Relaxed crystal structures

Nd3B2N4 (Immm), relaxed in PBE:
{"group": "Immm", "cell": {"a": 3.558, "b": 6.316, "c": 10.854}, "sites": [["Nd", "2a", 0, 0, 0], ["Nd", "4j", 0.5, 0, 0.2981], ["B", "4h", 0, 0.1432, 0.5], ["N", "8l", 0, 0.2561, 0.3812]]}

Nd3Ta2N6 (I4/mmm), relaxed in PBE:
{"group": "I4/mmm", "cell": {"a": 4.06, "c": 19.805}, "sites": [["Nd", "2b", 0, 0, 0.5], ["Nd", "4e", 0, 0, 0.3205], ["Ta", "4e", 0, 0, 0.1012], ["N", "8g", 0, 0.5, 0.0853], ["N", "4e", 0, 0, 0.1995]]}

NdHfN2 (R-3m), relaxed in PBE:
{"group": "R-3m", "cell": {"a": 3.359, "c": 17.234}, "sites": [["Nd", "3a", 0, 0, 0], ["Hf", "3b", 0, 0, 0.5], ["N", "6c", 0, 0, 0.236]]}

NdScN2 (R-3m), relaxed in PBE:
{"group": "R-3m", "cell": {"a": 3.43, "c": 16.845}, "sites": [["Nd", "3a", 0, 0, 0], ["Sc", "3b", 0, 0, 0.5], ["N", "6c", 0, 0, 0.2414]]}

NdTaN2 (P63/mmc), relaxed in PBE:
{"group": "P6_3/mmc", "cell": {"a": 3.232, "c": 11.609}, "sites": [["Nd", "2a", 0, 0, 0], ["Ta", "2d", "1/3", "2/3", 0.75], ["N", "4f", "1/3", "2/3", 0.1424]]}

NdHfN2 (Fd-3m), relaxed in PBE:
{"group": "Fd-3m", "origin": 2, "cell": {"a": 9.652}, "sites": [["Nd", "16c", 0, 0, 0], ["Hf", "16d", 0.5, 0.5, 0.5], ["N", "32e", 0.2633, 0.2633, 0.2633]]}

NdNbN2 (Fd-3m), relaxed in PBE:
{"group": "Fd-3m", "origin": 2, "cell": {"a": 9.481}, "sites": [["Nd", "16c", 0, 0, 0], ["Nb", "16d", 0.5, 0.5, 0.5], ["N", "32e", 0.2642, 0.2642, 0.2642]]}

NdTiN2 (R-3m), relaxed in PBE:
{"group": "R-3m", "cell": {"a": 3.259, "c": 16.685}, "sites": [["Nd", "3a", 0, 0, 0], ["Ti", "3b", 0, 0, 0.5], ["N", "6c", 0, 0, 0.2336]]}

Nd2CrN3 (Immm), relaxed in PBE:
{"group": "Immm", "cell": {"a": 3.755, "b": 3.563, "c": 12.922}, "sites": [["Nd", "4i", 0, 0, 0.3498], ["Cr", "2a", 0, 0, 0], ["N", "4i", 0, 0, 0.1596], ["N", "2b", 0.5, 0, 0]]}

Nd3Ni2B2N3 (I4/mmm), relaxed in PBE:
{"group": "I4/mmm", "cell": {"a": 3.634, "c": 20.446}, "sites": [["Nd", "2a", 0, 0, 0], ["Nd", "4e", 0, 0, 0.3738], ["Ni", "4d", 0, 0.5, 0.25], ["B", "4e", 0, 0, 0.1929], ["N", "4e", 0, 0, 0.1221], ["N", "2b", 0, 0, 0.5]]}
